Relaxed point defects in Sr4Al6O12Se (I-43m)

Each is one defect in a periodic cell, named by the atoms that it adds and removes. Nearby atoms may have rearranged, and its site needn't be the most stable one. Unless it was free, the lattice is the bulk crystal's, which may come from another functional.

One interstitial Al atom (Al25O48Se4Sr16, charge +3), relaxed in r2SCAN:
93
Lattice="-9.3192 -9.3192 0 -9.3192 0 -9.3192 0 -9.3192 -9.3192" pbc="T T T"
Sr -16.565 -16.805 -16.815
Sr -11.154 -11.387 -16.821
O -10.771 -10.698 -14.473
O -7.946 -7.867 -14.471
Se -13.896 -14.069 -14.072
Al -11.62 -9.241 -14.082
Al -9.404 -7.016 -14.083
Al -9.365 -11.642 -13.99
Al -6.999 -9.272 -13.988
O -7.907 -10.732 -13.646
O -10.795 -7.847 -13.467
O -12.786 -9.704 -12.899
O -8.939 -5.854 -12.896
O -9.783 -12.542 -12.536
O -6.098 -8.85 -12.536
Sr -12.292 -12.177 -12.194
Sr -6.469 -6.345 -12.199
Al -14.015 -9.342 -11.722
Al -9.299 -4.623 -11.721
Al -9.347 -13.986 -11.633
Al -4.657 -9.297 -11.631
Sr -11.136 -16.828 -11.355
Sr -16.698 -11.261 -11.25
Sr -7.462 -11.186 -11.207
Sr -11.119 -7.518 -11.027
O -13.581 -7.884 -10.873
O -10.755 -5.058 -10.869
O -7.876 -13.626 -10.75
O -14.179 -10.846 -10.839
O -5.021 -10.774 -10.76
O -7.793 -4.46 -10.841
O -10.719 -14.479 -10.648
O -4.162 -7.936 -10.631
O -12.769 -12.907 -9.707
O -5.737 -5.877 -9.706
Se -9.261 -9.375 -9.353
Al -13.929 -7.027 -9.39
Al -11.615 -4.709 -9.388
Al -7.006 -13.982 -9.272
Al -14.005 -11.734 -9.34
Al -4.66 -11.634 -9.277
Al -6.907 -4.636 -9.341
Al -11.619 -14.097 -9.226
Al -4.54 -7.018 -9.22
O -12.451 -6.189 -9.03
O -6.3 -3.021 -9.024
Se -0.363 -8.956 -8.923
O -6.093 -12.547 -8.819
O -2.847 -6.469 -8.557
O -14.243 -7.977 -7.97
O -10.667 -4.394 -7.967
O -8.008 -14.475 -7.907
O -13.568 -10.879 -7.885
O -4.165 -10.618 -7.922
O -7.765 -5.074 -7.889
O -10.9 -13.524 -7.745
O -5.101 -7.711 -7.715
Al -1.706 -7.608 -7.579
Sr -11.116 -11.033 -7.502
Sr -7.609 -7.522 -7.5
Al -9.431 -14.098 -6.997
Al -13.922 -9.398 -7.024
Al -4.54 -9.207 -6.998
Al -9.243 -4.716 -7.024
Sr -12.071 -6.569 -6.566
Sr -6.589 -2.729 -6.482
O -2.857 -8.535 -6.434
O -0.791 -6.458 -6.433
Sr -6.465 -12.186 -6.333
O -12.444 -9.036 -6.183
O -9.604 -6.195 -6.183
O -8.997 -3.238 -6.126
O -6.082 -0.32 -6.123
Sr -3.499 -5.889 -6.042
O -8.944 -12.89 -5.866
O -5.753 -9.697 -5.874
O -10.746 -10.868 -5.053
O -7.773 -7.896 -5.055
Al -11.613 -9.393 -4.698
Al -9.248 -7.029 -4.699
Al -9.297 -11.728 -4.617
Al -6.913 -9.346 -4.62
O -7.788 -10.853 -4.45
O -10.672 -7.969 -4.368
Se -5.059 -4.265 -4.281
O -8.989 -6.128 -3.224
O -3.196 -0.332 -3.224
O -6.314 -9.034 -3.003
O -0.29 -3.004 -2.998
Sr -6.57 -6.479 -2.735
Sr -2.851 -2.761 -2.745
O -6.092 -6.127 -0.305
O -3.195 -3.228 -0.308

One interstitial Al atom (Al25O48Se4Sr16, charge +2, atomic moments summing to 0.2 μB), loosely relaxed in r2SCAN:
93
Lattice="-9.3192 -9.3192 0 -9.3192 0 -9.3192 0 -9.3192 -9.3192" pbc="T T T"
Sr -16.573 -16.818 -16.821
Sr -11.14 -11.371 -16.828
O -10.793 -10.727 -14.479
O -7.91 -7.839 -14.474
Se -13.889 -14.073 -14.068
Al -11.62 -9.25 -14.081
Al -9.39 -7.015 -14.087
Al -9.367 -11.642 -13.997
Al -6.994 -9.267 -13.992
O -7.93 -10.706 -13.647
O -10.703 -7.934 -13.443
O -12.764 -9.729 -12.877
O -8.931 -5.863 -12.883
O -9.774 -12.556 -12.548
O -6.083 -8.851 -12.545
Sr -12.284 -12.189 -12.197
Sr -6.469 -6.354 -12.204
Al -14.012 -9.35 -11.726
Al -9.293 -4.623 -11.72
Al -9.359 -14.001 -11.634
Al -4.645 -9.283 -11.63
Sr -11.129 -16.835 -11.354
Sr -16.705 -11.249 -11.24
Sr -7.419 -11.234 -11.24
Sr -11.117 -7.526 -11.058
O -14.2 -10.855 -10.852
O -13.572 -7.916 -10.841
O -10.733 -5.065 -10.848
O -7.786 -4.442 -10.85
O -10.766 -14.49 -10.694
O -7.912 -13.642 -10.714
O -5.008 -10.739 -10.73
O -4.149 -7.903 -10.653
O -12.76 -12.886 -9.731
O -5.759 -5.891 -9.726
Se -9.259 -9.376 -9.369
Al -13.924 -7.03 -9.381
Al -11.61 -4.711 -9.382
Al -6.998 -13.993 -9.263
Al -14.007 -11.735 -9.35
Al -4.649 -11.634 -9.271
Al -6.905 -4.635 -9.349
Al -11.62 -14.089 -9.237
Al -4.539 -7.007 -9.224
O -12.451 -6.186 -9.022
O -6.303 -3.02 -9.03
Se -0.392 -8.907 -8.898
O -6.085 -12.551 -8.834
O -2.866 -6.44 -8.536
O -7.94 -14.481 -7.856
O -10.756 -13.464 -7.875
O -13.569 -10.85 -7.915
O -4.155 -10.655 -7.892
O -14.243 -7.954 -7.946
O -7.788 -5.078 -7.914
O -10.682 -4.387 -7.95
O -5.128 -7.777 -7.773
Sr -11.115 -11.056 -7.515
Sr -7.603 -7.53 -7.516
Al -1.752 -7.546 -7.532
Al -9.402 -14.095 -7
Al -13.924 -9.391 -7.026
Al -4.54 -9.224 -6.994
Al -9.247 -4.712 -7.027
Sr -12.069 -6.573 -6.561
Sr -6.573 -2.734 -6.492
O -2.865 -8.541 -6.426
O -0.781 -6.436 -6.42
Sr -6.465 -12.199 -6.344
O -12.451 -9.036 -6.179
O -9.603 -6.187 -6.18
O -8.985 -3.234 -6.135
O -6.083 -0.325 -6.131
O -8.925 -12.888 -5.858
O -5.765 -9.725 -5.883
Sr -3.797 -5.904 -5.932
O -10.721 -10.846 -5.061
O -7.799 -7.926 -5.068
Al -11.609 -9.388 -4.702
Al -9.252 -7.032 -4.703
Al -9.288 -11.727 -4.615
Al -6.908 -9.353 -4.622
O -7.779 -10.861 -4.429
O -10.695 -7.944 -4.38
Se -5.153 -4.152 -4.181
O -8.982 -6.14 -3.226
O -3.184 -0.328 -3.224
O -6.309 -9.031 -3.007
O -0.297 -3.009 -3.003
Sr -6.558 -6.488 -2.738
Sr -2.837 -2.745 -2.733
O -6.082 -6.132 -0.313
O -3.188 -3.231 -0.312

Sr in place of one Se atom (Al24O48Se3Sr17, charge +4), relaxed in r2SCAN:
92
Lattice="-9.3192 -9.3192 0 -9.3192 0 -9.3192 0 -9.3192 -9.3192" pbc="T T T"
Sr -16.588 -16.429 -16.595
Sr -12.096 -11.947 -16.019
O -10.77 -10.747 -14.395
O -7.76 -7.769 -14.283
Se -14.056 -13.597 -14.072
Al -9.272 -11.613 -14.102
Al -6.985 -9.321 -14.09
Al -11.628 -9.257 -13.976
Al -9.252 -6.913 -13.934
O -7.845 -10.754 -13.624
O -10.673 -7.849 -13.573
O -9.669 -12.649 -12.768
O -5.868 -9.013 -12.805
O -12.477 -9.637 -12.482
O -8.766 -5.989 -12.515
Sr -6.343 -6.655 -12.293
Sr -16.006 -11.958 -12.107
Sr -11.941 -12.021 -11.953
Al -9.304 -13.98 -11.713
Al -4.569 -9.329 -11.704
Al -13.973 -9.258 -11.637
Al -9.339 -4.62 -11.618
Sr -11.293 -16.574 -11.299
Sr -7.442 -11.159 -11.192
Sr -11.12 -7.586 -11.123
O -7.8 -13.622 -10.92
O -4.365 -7.779 -10.928
O -10.843 -5.038 -10.852
O -10.768 -14.161 -10.777
O -14.395 -10.748 -10.781
O -5.03 -10.732 -10.814
O -13.569 -7.852 -10.679
O -8.083 -4.053 -10.489
O -5.961 -5.89 -9.923
O -12.761 -12.648 -9.683
Al -7.006 -13.935 -9.404
Al -4.67 -11.588 -9.363
Se -9.342 -9.495 -9.35
Al -4.643 -6.933 -9.425
Al -11.706 -13.978 -9.314
Al -14.096 -11.613 -9.283
Al -13.924 -6.915 -9.258
Al -6.957 -4.675 -9.261
Al -11.609 -4.623 -9.346
O -6.128 -12.483 -9.062
O -3.081 -6.242 -9.058
O -12.499 -5.998 -8.778
O -6.307 -3.083 -8.798
Sr -8.792 -2.38 -8.802
O -10.482 -4.052 -8.092
O -7.973 -14.207 -7.98
O -5.092 -7.802 -7.999
O -13.614 -10.749 -7.859
O -4.436 -10.717 -7.861
O -10.914 -13.621 -7.809
O -14.274 -7.765 -7.764
O -7.835 -5.183 -7.842
Sr -7.545 -7.681 -7.55
Sr -11.183 -11.157 -7.448
Al -9.398 -13.936 -7.015
Al -14.081 -9.319 -6.994
Al -4.698 -9.195 -7.03
Al -9.255 -4.674 -6.965
Sr -6.784 -11.851 -6.79
Sr -2.823 -6.423 -6.466
Sr -12.285 -6.654 -6.351
O -6.359 -0.371 -6.368
O -8.791 -3.08 -6.317
O -6.207 -9.505 -6.215
Sr -6.222 -2.898 -6.229
O -9.056 -12.486 -6.132
O -3.286 -8.88 -6.059
O -0.289 -6.108 -6.129
O -9.914 -5.889 -5.969
O -12.795 -9.015 -5.877
O -8.003 -7.813 -5.105
O -10.799 -10.723 -5.04
Al -9.353 -11.587 -4.675
Al -7.024 -9.197 -4.706
Al -9.421 -6.934 -4.65
Al -11.695 -9.326 -4.576
Se -4.544 -4.728 -4.556
O -7.847 -10.723 -4.441
O -10.928 -7.772 -4.37
O -6.051 -8.873 -3.297
O -0.29 -3.149 -3.193
O -9.045 -6.243 -3.089
O -2.973 -0.374 -2.981
Sr -6.454 -6.421 -2.826
Sr -2.835 -2.902 -2.839
O -6.116 -6.103 -0.295
O -3.191 -3.156 -0.296
